Relaxed structures: Pnnm FeAs2(101) on F-43m InP(100)

1 cell of FeAs2(101) on 2 of InP(100), with [10-1] along [001]; the film is strained by −1.1% and −1.5% in the plane and +0.4% along its normal. The learned potential PET-MAD placed the film on the substrate, for up to three pairs of terminations. DFT then relaxed up to 6 Å on each side of the interface, with the rest of the substrate held and the rest of the film rigid, and the same atoms of each slab alone.

The strained slab of Pnnm FeAs2(101) alone (36 As and 18 Fe atoms), relaxed in r2SCAN+rVV10:
54
Lattice="4.162 4.162 0 -4.162 4.162 0 0 0 34.56" pbc="T T F"
As -1.506 2.125 6.796
As -0.31 5.092 6.795
Fe 0.512 3.045 7.28
Fe 0.61 7.109 7.281
As 2.635 3.901 7.507
As -2.697 5.07 7.506
As -0.535 3.061 9.283
As 0.627 6.062 9.284
Fe -2.601 4.016 9.71
Fe 1.58 3.995 9.71
As -0.523 0.758 10.153
As -1.677 6.074 10.151
As -2.573 2.876 11.778
As 0.439 4.023 11.776
Fe -1.639 4.957 12.232
Fe 2.526 4.957 12.232
As 0.449 1.741 12.688
As -0.701 7.039 12.685
As -1.617 3.833 14.302
As 1.396 4.98 14.301
Fe -0.68 1.752 14.756
Fe -0.682 5.914 14.756
As 1.406 2.697 15.212
As 0.256 7.996 15.209
As -0.66 4.79 16.826
As 2.353 5.937 16.825
Fe 0.277 2.709 17.28
Fe 0.275 6.871 17.28
As 2.362 3.654 17.736
As -2.95 4.791 17.733
As -0.853 2.731 19.349
As 0.297 5.747 19.351
Fe -2.93 3.666 19.805
Fe 1.234 3.666 19.805
As 3.319 4.611 20.26
As -1.993 5.747 20.257
As 0.104 3.688 21.873
As 1.254 6.704 21.875
Fe -1.974 4.622 22.329
Fe 2.191 4.622 22.329
As 0.114 1.406 22.784
As -1.036 6.704 22.782
As -1.918 3.514 24.416
As 1.082 4.678 24.417
Fe -1.02 1.427 24.824
Fe -1.005 5.573 24.825
As 1.08 2.364 25.272
As -0.07 7.673 25.27
As -0.893 4.528 27.132
As 2.096 5.703 27.14
Fe 0.048 2.401 27.286
Fe -0.031 6.639 27.284
As 2.08 3.303 27.732
As -3.291 4.513 27.727

The interface (36 As, 18 Fe, 16 In and 16 P atoms), relaxed in r2SCAN+rVV10:
86
Lattice="4.162 4.162 0 -4.162 4.162 0 0 0 57.6" pbc="T T F"
In -0.001 0.005 6.862
P 0.001 2.387 7.069
P 0.001 5.946 7.067
In -2.08 6.242 8.622
In 2.078 6.242 8.623
P -2.088 4.161 10.11
P 2.088 4.16 10.111
In 0 0 11.574
In 0 4.162 11.574
P 0 2.081 13.045
P 0 6.243 13.045
In -2.081 2.081 14.517
In 2.081 2.081 14.517
P -2.081 4.162 15.988
P 2.081 4.162 15.988
In 0 0 17.46
In 0 4.162 17.46
P 0 2.081 18.931
P 0 6.243 18.931
In -2.081 2.081 20.403
In 2.081 2.081 20.403
P -2.081 4.162 21.875
P 2.081 4.162 21.875
In 0 0 23.346
In 0 4.162 23.346
P 0.017 2.097 24.822
P -0.021 6.225 24.831
In -2.084 2.139 26.297
In -2.071 6.232 26.374
P 2.65 4.25 27.826
P -2.242 4.159 27.882
In 0.185 3.928 28.003
As 0.585 2.054 29.779
As -0.507 7.425 29.858
Fe -2.601 4.18 30.17
Fe 1.625 4.185 30.23
As -1.684 2.095 30.59
As -0.514 5.058 30.591
As 1.589 3.07 32.239
As -3.699 4.224 32.284
Fe -1.609 5.151 32.682
Fe 2.538 5.16 32.717
As -0.69 3.066 33.149
As 0.47 6.088 33.167
As 2.568 4.031 34.771
As -2.743 5.178 34.769
Fe -0.659 1.95 35.225
Fe -0.657 6.112 35.225
As -2.733 2.895 35.68
As 0.278 4.032 35.678
As -0.637 0.826 37.295
As -1.787 6.134 37.293
Fe 0.298 2.907 37.749
Fe 0.3 7.069 37.749
As -1.777 3.852 38.204
As 1.235 4.989 38.202
As 0.32 1.783 39.819
As -0.83 7.091 39.817
Fe -2.905 3.864 40.273
Fe 1.254 3.864 40.273
As -0.82 4.809 40.729
As 2.192 5.945 40.726
As 1.277 2.739 42.343
As 0.127 8.048 42.342
Fe -1.948 4.82 42.797
Fe 2.211 4.82 42.797
As -1.013 2.74 43.25
As 0.137 5.766 43.253
As 2.234 3.696 44.867
As -3.078 4.843 44.866
Fe -0.994 1.615 45.322
Fe -0.992 5.777 45.321
As -0.056 3.697 45.774
As 1.094 6.722 45.777
As 3.224 4.669 47.408
As -2.101 5.832 47.409
Fe -0.026 2.566 47.818
Fe -0.04 6.744 47.817
As -2.102 3.518 48.264
As 0.909 4.666 48.262
As 0.087 1.521 50.125
As -1.086 6.857 50.132
Fe -3.135 3.555 50.279
Fe 0.949 3.632 50.277
As -1.102 4.458 50.725
As 1.851 5.667 50.719
